Relaxed structures from a DFT study of these cases:
- an O vacancy with added S near the interface of amorphous Al2O3 on amorphous InGaZnO4
- an O vacancy near the interface of amorphous Al2O3 on amorphous InGaZnO4

They can include metastable forms and reference structures, such as a clean host or a free molecule. Learned potentials proposed many of the starting structures, and made any amorphous part.

A periodic cell (Al52Ga20In20O157SZn20, charge +1, net moment 1 μB), relaxed in r2SCAN:
270
Lattice="11 0 0 0 11 0 0 0 25.6374" pbc="T T T"
O 7.577 9.498 0.22
O 0.288 9.941 0.233
Ga 8.299 3.776 0.303
In 2.575 3.976 0.489
O 5.684 7.191 0.603
Zn 6.997 0.276 0.74
Zn 3.558 0.575 0.706
Ga 5.693 5.316 1.047
In 9.421 9.129 1.035
O 8.973 5.362 1.053
In 3.581 7.541 1.081
O 1.405 7.751 1.136
O 5.853 3.261 1.159
In 10.955 6.176 1.173
O 3.841 5.404 1.331
O 9.089 2.699 1.6
Zn 10.992 2.93 1.643
O 3.332 9.855 1.614
O 0.404 1.003 1.738
O 3.079 2.241 1.652
Zn 1.458 9.68 1.846
O 0.93 4.51 2.179
O 5.807 0.333 2.373
O 8.746 10.678 2.405
O 9.626 7.588 2.509
Ga 5.759 2.169 2.563
O 6.392 5.609 2.822
Zn 8.428 5.87 2.895
Ga 10.321 0.36 3.061
O 4.291 7.753 3.077
Ga 2.81 2.087 3.447
Zn 8.84 2.943 3.493
O 0.354 9.784 3.472
In 4.243 9.946 3.509
O 1.019 6.777 3.685
O 7.132 2.182 3.801
O 4.563 2.761 3.871
Zn 4.936 4.779 3.889
Ga 1.303 4.94 3.967
Ga 10.698 8.035 3.955
In 7.335 0.001 4.109
O 2.887 0.44 4.206
O 9.368 4.626 4.212
Zn 2.842 7.188 4.243
In 6.018 7.392 4.256
O 1.612 3.081 4.379
O 10.088 1.537 4.457
O 3.176 5.266 4.549
O 5.991 9.463 4.504
O 7.922 6.984 4.929
Zn 1.547 10.24 5.008
O 2.918 8.9 5.096
O 8.747 10.143 5.416
Ga 5.705 2.536 5.456
O 6.128 4.352 5.466
Zn 0.111 3.05 5.651
O 10.638 8.226 5.755
O 6.598 1.025 5.933
O 0.828 5.012 5.904
In 8.259 5.087 5.885
O 5.027 6.906 6.086
In 9.771 0.606 6.435
In 2.784 4.185 6.383
In 8.623 8.327 6.514
O 4.128 2.467 6.565
Zn 0.254 6.642 6.731
O 0.835 10.854 6.719
In 3.856 8.378 6.894
Zn 2.71 1.033 7.015
O 9.733 2.696 7.008
O 1.508 2.67 7.201
Zn 5.624 5.459 7.265
O 9.338 6.413 7.336
O 4.13 10.488 7.264
O 1.721 7.79 7.602
In 6.323 10.892 7.607
O 7.382 4.481 7.698
O 7.011 8.9 7.744
Ga 0.809 9.409 7.899
O 8.416 0.476 8.092
O 3.989 4.619 8.1
In 8.026 2.604 8.344
Ga 4.377 2.766 8.511
O 6.028 1.923 8.612
O 10.122 9.161 8.652
In 0.206 3.145 8.763
Zn 8.36 5.698 8.912
O 4.182 8.404 9.011
O 3.278 1.263 9.059
O 6.007 6.195 9.183
Ga 3.846 10.321 9.157
O 1.954 9.873 9.364
O 10.938 1.215 9.504
O 9.378 4.005 9.524
Zn 2.273 7.75 9.558
In 6.301 8.255 9.602
O 5.635 10.451 9.83
In 9.348 10.996 9.938
Zn 1.629 0.661 10.102
Ga 4.707 5.33 10.149
Ga 10.004 7.986 10.129
O 8.324 7.17 10.229
O 1.494 3.882 10.256
O 4.53 3.467 10.361
O 0.534 7.036 10.382
Zn 6.051 1.32 10.519
O 8.004 1.631 10.482
O 3.232 6.451 10.676
Ga 2.919 3.074 11.217
O 9.795 9.439 11.339
In 8.77 3.289 11.375
In 1.424 5.553 11.586
O 2.455 1.369 11.701
O 5.455 5.906 11.896
Zn 7.452 6.431 11.929
Ga 4.289 7.496 11.934
O 3.395 9.281 11.895
O 5.941 8.477 11.982
O 5.258 1.199 12.252
Zn 5.027 10.307 12.329
O 10.463 2.854 12.509
S 10.316 1.172 12.61
O 2.84 4.281 12.586
O 8.161 4.759 12.552
Ga 9.815 8.825 13.08
Ga 1.511 1.115 13.212
O 8.293 7.737 13.251
Zn 4.434 4.928 13.389
O 0.331 5.353 13.415
O 0.569 8.079 13.37
Ga 2.333 8.922 13.385
O 3.336 7.185 13.47
Ga 5.933 1.994 13.722
O 7.778 2.157 13.791
Ga 6.689 8.434 13.818
O 5.89 3.814 13.994
O 1.626 10.549 14.03
Al 7.759 4.019 14.122
O 6.246 10.179 14.104
Al 0.033 3.792 14.177
O 1.196 2.471 14.331
Al 0.57 6.708 14.524
O 9.58 9.891 14.556
In 9.234 1.023 14.942
O 9.417 3.684 14.933
O 7.488 5.503 15.117
O 3.159 9.056 15.149
Al 3.664 7.362 15.338
O 5.782 7.548 15.259
O 5.33 1.418 15.42
O 4.179 5.604 15.396
O 10.2 7.093 15.541
O 1.954 6.582 15.556
Al 6.154 10.879 15.717
Al 2.037 10.262 15.803
O 3.111 3.317 15.906
Al 5.866 5.642 15.899
O 0.675 4.183 16.003
Al 9.904 8.86 15.974
Al 1.463 2.438 16.138
Al 2.49 4.955 16.095
Al 8.646 6.417 16.124
O 7.806 0.219 16.287
O 2.272 0.896 16.336
O 8.267 8.203 16.388
O 0.486 9.538 16.437
O 10.582 1.813 16.485
Al 4.63 2.701 16.494
Al 9.825 3.495 16.735
O 5.782 4.042 16.84
O 5.527 9.673 16.826
Al 6.588 8.195 16.961
O 8.101 2.707 17.279
O 8.951 5.062 17.251
O 3.929 7.547 17.31
O 6.71 6.367 17.399
Al 7.318 4.222 17.684
O 2.732 10.045 17.69
Al 7.895 1.062 17.852
O 2.49 5.156 17.859
Al 4.2 9.188 17.881
O 4.299 1.854 17.986
O 1.561 2.529 18.077
Al 2.642 0.97 18.195
Al 0.969 9.496 18.172
Al 2.747 6.789 18.41
O 10.343 3.444 18.534
O 1.386 7.853 18.604
O 6.475 0.46 18.688
Al 10.911 1.726 18.687
Al 1.174 4.242 18.713
O 6.798 8.47 18.737
O 10.232 9.036 18.701
O 0.912 0.163 18.843
O 9.35 0.744 18.783
O 0.129 5.676 18.949
Al 7.23 6.754 19.181
Al 9.47 4.982 19.274
Al 10.706 7.369 19.343
O 7.498 4.655 19.377
O 8.959 6.767 19.368
Al 5.104 1.424 19.536
O 4.567 9.254 19.651
Al 9.482 10.252 19.729
Al 6.387 9.904 19.843
O 3.334 0.775 19.932
O 3.486 6.673 20.004
O 5.967 6.327 20.346
O 1.914 4.196 20.386
O 0.478 1.887 20.466
O 5.991 2.731 20.477
O 7.991 10.161 20.564
Al 0.999 0.17 20.753
Al 6.164 4.561 20.804
Al 4.877 7.694 20.793
O 2.027 9.689 20.84
O 5.567 0.272 20.925
O 9.793 4.651 20.997
Al 3.745 10.335 21.017
Al 2.973 5.425 21.124
O 0.102 7.417 21.066
O 10.449 10.387 21.139
Al 1.319 2.957 21.523
O 6.243 8.708 21.474
O 4.409 4.519 21.651
Al 6.611 1.598 21.845
Al 1.649 8.142 21.808
Al 0.082 5.734 21.877
O 3.64 8.315 22.001
O 1.866 6.272 22.2
Al 7.599 9.583 22.189
O 8.265 2.311 22.265
O 7.191 4.83 22.308
Al 8.854 4.153 22.418
O 2.723 2.424 22.515
O 1.034 0.456 22.557
O 0.503 3.978 22.671
O 3.872 10.901 22.804
Al 4.167 3.33 22.935
Al 10.62 10.243 22.915
O 7.004 0.08 23.043
O 9.082 9.067 23.025
O 5.618 2.342 23.148
O 9.808 5.907 23.143
Al 2.494 0.841 23.341
O 0.781 8.856 23.293
O 5.034 6.467 23.494
Al 4.164 7.94 23.635
Al 6.577 5.774 23.689
Al 9.298 7.446 23.786
Al 5.361 10.848 23.785
Al 8.709 1.711 23.892
O 10.015 0.541 24.204
O 9.321 3.528 24.199
O 7.585 7.172 24.183
O 5.382 9.133 24.251
Al 0.097 3.972 24.351
O 4.078 3.489 24.691
O 2.847 8.062 24.765
O 2.158 0.562 24.999
Al 5.725 2.642 25.035
Al 1.062 8.411 25.028
O 6.696 4.624 25.073
O 7.511 1.96 25.197
O 1.004 5.188 25.219
O 10.284 7.681 25.241
Al 6.579 8.238 25.2
O 5.209 0.821 25.272
O 0.597 2.612 25.352
Al 0.453 0.779 25.517

A periodic cell (Al52Ga20In20O157SZn20), relaxed in r2SCAN:
270
Lattice="11 0 0 0 11 0 0 0 25.6374" pbc="T T T"
O 7.582 9.478 0.223
O 0.285 9.912 0.233
Ga 8.298 3.743 0.303
In 2.57 3.949 0.484
O 5.706 7.181 0.647
Zn 6.948 0.247 0.68
Zn 3.554 0.539 0.68
Ga 5.694 5.297 1.067
O 8.967 5.323 1.074
In 3.581 7.511 1.081
O 1.393 7.716 1.129
In 9.419 9.09 1.051
O 5.847 3.226 1.168
In 10.946 6.141 1.158
O 3.84 5.383 1.31
O 3.077 2.205 1.629
O 9.082 2.659 1.603
Zn 10.985 2.889 1.634
O 3.35 9.808 1.588
O 0.404 0.966 1.735
Zn 1.473 9.642 1.835
O 0.921 4.473 2.167
O 5.823 0.28 2.343
O 9.64 7.534 2.525
O 8.797 10.595 2.465
Ga 5.8 2.109 2.562
O 6.398 5.558 2.851
Zn 8.442 5.809 2.93
Ga 10.371 0.3 3.088
O 4.306 7.702 3.083
Ga 2.838 2.023 3.424
Zn 8.852 2.871 3.503
O 0.399 9.722 3.482
In 4.281 9.885 3.482
O 1.064 6.728 3.688
O 7.16 2.085 3.813
O 4.591 2.68 3.869
Zn 4.985 4.693 3.944
Ga 1.335 4.886 3.95
Ga 10.732 7.974 3.959
O 2.896 0.356 4.137
In 7.391 10.921 4.14
O 9.348 4.554 4.239
O 1.63 3.017 4.341
Zn 2.883 7.125 4.275
In 6.036 7.329 4.286
O 10.105 1.462 4.484
O 3.204 5.193 4.533
O 6.033 9.394 4.46
O 7.928 6.915 4.997
Zn 1.599 10.172 5.022
O 2.972 8.839 5.123
Ga 5.71 2.42 5.481
O 6.162 4.231 5.501
O 8.779 10.076 5.496
Zn 0.095 2.968 5.616
O 10.659 8.127 5.754
O 6.589 0.897 5.936
O 0.838 4.922 5.873
In 8.261 5.006 5.934
O 5.041 6.835 6.108
In 2.778 4.044 6.332
In 9.796 0.541 6.52
O 4.119 2.324 6.54
In 8.679 8.255 6.604
Zn 0.293 6.551 6.728
O 0.85 10.744 6.718
In 3.877 8.305 6.942
O 9.695 2.635 6.988
Zn 2.713 0.93 7.072
O 1.473 2.53 7.12
Zn 5.618 5.401 7.344
O 4.134 10.409 7.31
O 9.396 6.304 7.358
O 1.75 7.7 7.611
In 6.343 10.825 7.666
O 7.391 4.445 7.76
O 7.019 8.813 7.796
Ga 0.817 9.31 7.914
O 3.968 4.514 7.984
O 8.426 0.397 8.158
In 8.053 2.558 8.432
Ga 4.389 2.727 8.489
O 6.04 1.878 8.575
O 10.11 9.011 8.577
In 0.255 3.06 8.741
Zn 8.476 5.555 8.967
O 3.295 1.208 9.088
O 4.185 8.35 9.056
O 5.911 6.132 9.235
Ga 3.856 10.252 9.217
O 10.947 1.081 9.366
O 1.944 9.793 9.371
O 9.451 3.874 9.532
Zn 2.262 7.628 9.584
In 6.295 8.165 9.659
O 5.665 10.427 9.834
O 1.702 3.885 9.977
In 9.337 10.98 10.04
Zn 1.607 0.574 10.116
Ga 9.973 7.874 10.096
O 8.298 7.041 10.214
O 4.593 3.43 10.327
Ga 4.72 5.301 10.337
O 0.501 6.933 10.365
Zn 6.063 1.356 10.523
O 8.003 1.653 10.483
O 3.214 6.418 10.76
Ga 2.934 3.023 11.115
O 9.662 9.289 11.262
In 9.144 3.077 11.519
In 1.278 5.366 11.579
O 2.322 1.399 11.677
O 3.421 9.351 11.851
O 5.446 5.934 12.009
Zn 7.52 6.335 11.986
Ga 4.245 7.516 11.984
O 5.935 8.478 11.965
O 10.925 3.794 12.162
O 5.28 1.226 12.254
Zn 5.064 10.331 12.34
O 8.082 4.575 12.432
S 10.11 0.868 12.523
O 2.878 4.222 12.483
Ga 1.235 1.296 13.131
Ga 9.805 8.973 13.107
O 8.324 7.746 13.253
Zn 4.355 4.896 13.438
O 0.575 8.308 13.439
Ga 2.348 9.11 13.361
O 3.287 7.334 13.523
Ga 5.936 2.032 13.733
O 0.701 5.595 13.683
Ga 6.714 8.44 13.802
O 7.774 2.197 13.949
Al 0.019 4.013 13.919
O 5.864 3.842 14.015
O 1.7 10.774 13.985
Al 7.758 4.051 14.095
O 6.271 10.191 14.084
O 1.023 2.62 14.34
Al 0.693 6.994 14.66
O 9.491 9.883 14.675
O 9.497 3.903 14.847
In 9.254 1.016 14.934
O 7.467 5.564 15.066
O 3.181 9.206 15.143
O 5.757 7.598 15.242
O 5.288 1.428 15.404
O 4.145 5.684 15.363
Al 3.687 7.491 15.352
O 10.248 7.202 15.629
Al 2.037 10.412 15.738
Al 6.165 10.912 15.694
O 2.005 6.781 15.778
O 3.074 3.405 15.863
Al 5.839 5.672 15.86
Al 8.684 6.455 16.04
Al 1.406 2.537 16.125
Al 2.481 5.059 16.131
Al 9.868 8.926 16.133
O 7.796 0.259 16.299
O 2.249 1.013 16.339
O 10.54 1.882 16.442
Al 4.59 2.746 16.445
O 0.703 4.264 16.357
O 8.215 8.187 16.399
O 0.519 9.637 16.388
Al 9.859 3.594 16.683
O 5.754 4.073 16.791
O 5.543 9.729 16.82
Al 6.535 8.196 16.958
O 8.081 2.781 17.237
O 8.922 5.13 17.217
O 3.985 7.654 17.325
O 6.621 6.37 17.405
Al 7.288 4.293 17.641
O 2.748 10.158 17.694
Al 7.883 1.145 17.826
O 2.594 5.216 17.9
Al 4.21 9.298 17.875
O 4.289 1.929 17.966
O 1.532 2.546 18.121
Al 0.999 9.569 18.107
Al 2.633 1.053 18.182
Al 2.76 6.88 18.368
O 10.288 3.483 18.535
Al 1.136 4.318 18.537
O 10.18 9.074 18.533
O 1.388 7.941 18.596
O 6.471 0.524 18.685
Al 10.888 1.788 18.719
O 6.76 8.493 18.738
O 9.329 0.797 18.772
O 0.871 0.185 18.859
O 0.1 5.744 18.853
Al 9.456 5.03 19.232
Al 7.204 6.773 19.163
Al 10.693 7.417 19.281
O 7.47 4.713 19.351
O 8.939 6.819 19.366
Al 5.105 1.495 19.508
O 4.56 9.334 19.655
Al 9.481 10.276 19.661
Al 6.385 9.955 19.818
O 3.334 0.86 19.921
O 3.469 6.752 19.984
O 1.843 4.261 20.321
O 5.956 6.375 20.369
O 0.433 1.889 20.498
O 5.987 2.785 20.469
O 7.999 10.173 20.53
Al 0.978 0.175 20.745
Al 6.154 4.608 20.792
Al 4.858 7.75 20.771
O 5.568 0.335 20.915
O 2.062 9.733 20.855
O 9.781 4.696 20.958
Al 2.942 5.457 21.049
O 0.115 7.45 21.006
Al 3.754 10.434 20.983
O 10.449 10.335 21.091
Al 1.302 3.015 21.461
O 6.216 8.766 21.479
O 4.372 4.554 21.626
Al 6.6 1.647 21.829
Al 0.073 5.763 21.827
Al 1.669 8.153 21.779
O 3.629 8.277 22.022
O 8.266 2.329 22.25
O 1.846 6.277 22.17
Al 7.599 9.61 22.157
O 7.189 4.842 22.306
Al 8.869 4.181 22.394
O 2.688 2.446 22.489
O 1.004 0.429 22.558
O 0.463 3.982 22.645
O 3.866 10.929 22.784
Al 4.139 3.357 22.911
Al 10.61 10.218 22.885
O 7.002 0.099 23.031
O 9.066 9.066 23.007
O 5.609 2.388 23.133
O 9.799 5.926 23.106
Al 2.468 0.855 23.317
O 0.764 8.829 23.28
O 5.03 6.44 23.584
Al 4.155 7.913 23.643
Al 6.58 5.756 23.705
Al 9.287 7.449 23.772
Al 5.354 10.83 23.754
Al 8.7 1.706 23.87
O 9.996 0.522 24.194
O 9.314 3.531 24.197
O 7.585 7.157 24.195
Al 0.097 3.943 24.331
O 5.371 9.124 24.259
O 4.056 3.475 24.678
O 2.838 8.047 24.771
O 2.149 0.545 24.979
Al 5.712 2.647 25.02
Al 1.052 8.386 25.016
O 6.69 4.601 25.089
O 5.201 0.812 25.239
O 7.504 1.952 25.182
O 0.997 5.157 25.21
O 10.268 7.661 25.238
Al 6.569 8.219 25.204
O 0.581 2.582 25.342
Al 0.441 0.747 25.502

A periodic cell (Al52Ga20In20O157SZn20, charge +1, net moment 1 μB), relaxed in r2SCAN:
270
Lattice="11 0 0 0 11 0 0 0 25.6374" pbc="T T T"
O 7.583 9.485 0.22
O 0.288 9.926 0.24
Ga 8.305 3.757 0.302
In 2.582 3.96 0.483
O 5.707 7.188 0.635
Zn 6.967 0.257 0.694
Zn 3.559 0.55 0.683
In 9.422 9.104 1.041
Ga 5.702 5.306 1.055
O 8.977 5.337 1.07
In 3.587 7.522 1.073
O 1.404 7.73 1.13
O 5.862 3.24 1.163
In 10.956 6.157 1.156
O 3.849 5.39 1.32
O 3.089 2.216 1.633
O 9.092 2.672 1.6
Zn 10.995 2.908 1.634
O 3.348 9.828 1.6
O 0.416 0.985 1.74
Zn 1.473 9.654 1.839
O 0.93 4.491 2.17
O 5.828 0.298 2.356
O 8.784 10.627 2.443
O 9.636 7.556 2.519
Ga 5.789 2.131 2.558
O 6.401 5.577 2.842
Zn 8.444 5.832 2.917
Ga 10.358 0.325 3.073
O 4.302 7.721 3.078
Ga 2.832 2.044 3.426
Zn 8.847 2.901 3.492
O 0.386 9.747 3.479
In 4.272 9.906 3.492
O 1.045 6.746 3.693
O 7.15 2.126 3.811
O 4.585 2.712 3.865
Zn 4.967 4.724 3.915
Ga 1.329 4.906 3.953
Ga 10.72 8.001 3.956
In 7.371 10.948 4.116
O 2.904 0.39 4.172
O 9.357 4.577 4.236
Zn 2.868 7.149 4.251
In 6.03 7.349 4.268
O 1.631 3.041 4.351
O 10.103 1.491 4.475
O 3.197 5.221 4.54
O 6.021 9.415 4.477
O 7.925 6.936 4.972
Zn 1.585 10.197 5.01
O 2.951 8.857 5.112
Ga 5.715 2.461 5.461
O 6.149 4.278 5.492
O 8.766 10.099 5.46
Zn 0.101 2.997 5.616
O 10.646 8.163 5.756
O 6.591 0.939 5.925
O 0.836 4.95 5.884
In 8.257 5.032 5.916
O 5.041 6.859 6.097
In 2.784 4.089 6.343
In 9.787 0.565 6.474
O 4.13 2.373 6.544
In 8.652 8.278 6.559
Zn 0.274 6.578 6.717
O 0.841 10.78 6.709
In 3.862 8.318 6.919
Zn 2.72 0.962 7.034
O 9.713 2.659 6.996
O 1.49 2.575 7.139
Zn 5.619 5.41 7.303
O 4.133 10.424 7.284
O 9.372 6.343 7.352
O 1.729 7.726 7.606
In 6.332 10.842 7.629
O 7.395 4.447 7.74
O 7.022 8.843 7.775
Ga 0.811 9.344 7.898
O 3.971 4.545 8.027
O 8.42 0.424 8.113
In 8.046 2.568 8.407
Ga 4.389 2.731 8.489
O 6.04 1.886 8.588
O 10.114 9.077 8.612
In 0.228 3.08 8.727
Zn 8.438 5.594 8.949
O 4.175 8.355 9.036
O 3.293 1.216 9.059
O 5.939 6.149 9.2
Ga 3.85 10.263 9.183
O 10.955 1.11 9.369
O 1.946 9.81 9.36
O 9.428 3.909 9.549
Zn 2.247 7.659 9.571
In 6.288 8.188 9.626
O 5.659 10.419 9.812
In 9.354 10.969 9.96
Zn 1.621 0.603 10.088
O 1.622 3.871 10.067
Ga 9.974 7.905 10.099
Ga 4.696 5.307 10.238
O 8.295 7.088 10.205
O 4.565 3.439 10.331
O 0.485 6.937 10.365
Zn 6.07 1.317 10.51
O 8.016 1.622 10.471
O 3.191 6.404 10.718
Ga 2.937 3.026 11.147
O 9.692 9.346 11.276
In 9.027 3.118 11.494
In 1.305 5.383 11.566
O 2.407 1.358 11.66
O 3.408 9.31 11.848
O 5.428 5.909 11.944
Zn 7.471 6.362 11.947
Ga 4.247 7.493 11.945
O 5.929 8.461 11.949
O 5.26 1.206 12.229
O 10.866 3.459 12.325
Zn 5.037 10.312 12.329
O 8.102 4.642 12.447
S 10.225 0.964 12.485
O 2.84 4.217 12.529
Ga 1.372 1.219 13.136
Ga 9.797 8.892 13.076
O 8.301 7.735 13.232
Zn 4.378 4.9 13.405
O 0.566 8.232 13.389
Ga 2.344 9.031 13.358
O 0.475 5.525 13.513
O 3.296 7.263 13.485
Ga 5.928 2.011 13.701
O 7.775 2.166 13.796
Ga 6.694 8.432 13.788
O 5.874 3.824 13.995
O 1.688 10.677 13.99
Al 0.069 3.91 14.114
Al 7.754 4.033 14.077
O 6.251 10.18 14.071
O 1.109 2.49 14.351
Al 0.634 6.886 14.57
O 9.526 9.922 14.573
In 9.259 1.07 14.903
O 9.44 3.735 14.867
O 7.489 5.54 15.06
O 3.172 9.134 15.134
O 5.769 7.572 15.23
Al 3.672 7.429 15.33
O 5.317 1.426 15.391
O 4.162 5.646 15.359
O 1.974 6.687 15.646
O 10.218 7.176 15.557
Al 6.169 10.898 15.684
Al 5.858 5.66 15.85
Al 2.045 10.348 15.757
O 3.101 3.368 15.871
O 0.677 4.235 16.024
Al 9.88 8.924 16.011
Al 1.45 2.486 16.122
Al 2.477 5.01 16.092
Al 8.66 6.456 16.065
O 7.812 0.264 16.259
O 2.278 0.959 16.339
O 8.238 8.224 16.365
O 0.495 9.609 16.393
O 10.567 1.849 16.477
Al 4.621 2.73 16.451
Al 9.837 3.548 16.691
O 5.778 4.067 16.794
O 5.538 9.706 16.805
Al 6.563 8.203 16.943
O 8.1 2.758 17.248
O 8.951 5.109 17.206
O 3.956 7.597 17.303
O 6.687 6.375 17.373
Al 7.311 4.275 17.642
O 2.74 10.099 17.678
Al 7.896 1.111 17.817
O 2.509 5.187 17.859
Al 4.205 9.243 17.861
O 4.306 1.905 17.962
O 1.554 2.566 18.071
Al 0.981 9.542 18.122
Al 2.646 1.021 18.177
Al 2.748 6.835 18.377
O 10.336 3.485 18.509
O 1.388 7.904 18.581
O 10.218 9.069 18.625
O 6.482 0.497 18.668
Al 10.902 1.764 18.665
Al 1.172 4.28 18.687
O 6.776 8.483 18.721
O 0.904 0.191 18.832
O 9.342 0.781 18.766
O 0.131 5.716 18.922
Al 9.47 5.018 19.243
Al 7.224 6.767 19.158
O 7.493 4.699 19.345
O 8.957 6.803 19.346
Al 10.707 7.408 19.309
Al 5.118 1.471 19.505
O 4.564 9.3 19.639
Al 9.484 10.278 19.689
Al 6.389 9.935 19.815
O 3.341 0.834 19.91
O 3.479 6.706 19.978
O 5.966 6.357 20.344
O 1.903 4.221 20.37
O 0.466 1.905 20.454
O 6.001 2.767 20.465
O 7.997 10.169 20.536
Al 0.992 0.187 20.732
Al 6.168 4.592 20.792
Al 4.867 7.728 20.764
O 2.054 9.726 20.845
O 5.572 0.312 20.903
O 9.789 4.68 20.968
O 0.112 7.45 21.035
Al 3.758 10.406 20.98
Al 2.97 5.45 21.096
O 10.453 10.379 21.107
Al 1.315 2.976 21.501
O 6.227 8.743 21.465
O 4.403 4.547 21.643
Al 6.614 1.627 21.83
Al 0.077 5.758 21.845
Al 1.665 8.159 21.79
O 3.634 8.277 22.004
O 1.852 6.277 22.182
Al 7.601 9.597 22.161
O 8.274 2.324 22.255
O 7.198 4.842 22.302
Al 8.872 4.172 22.402
O 1.02 0.469 22.542
O 2.716 2.44 22.507
O 0.475 3.976 22.653
O 3.875 10.914 22.781
Al 4.164 3.349 22.923
Al 10.621 10.243 22.89
O 7.003 0.089 23.025
O 9.079 9.071 23.006
O 5.622 2.368 23.136
O 9.805 5.921 23.117
Al 2.487 0.847 23.322
O 0.782 8.861 23.284
O 5.037 6.45 23.561
Al 4.162 7.923 23.634
Al 6.587 5.764 23.696
Al 9.296 7.453 23.771
Al 5.362 10.836 23.759
Al 8.714 1.713 23.879
O 10.014 0.533 24.197
O 9.324 3.532 24.202
O 7.591 7.166 24.187
Al 0.105 3.952 24.339
O 5.379 9.127 24.251
O 4.078 3.482 24.685
O 2.846 8.056 24.765
O 2.157 0.541 24.98
Al 5.727 2.642 25.023
Al 1.062 8.403 25.018
O 6.703 4.613 25.082
O 5.21 0.813 25.248
O 7.514 1.953 25.186
O 1.009 5.168 25.211
O 10.282 7.672 25.233
Al 6.576 8.226 25.198
O 0.599 2.592 25.346
Al 0.453 0.759 25.509
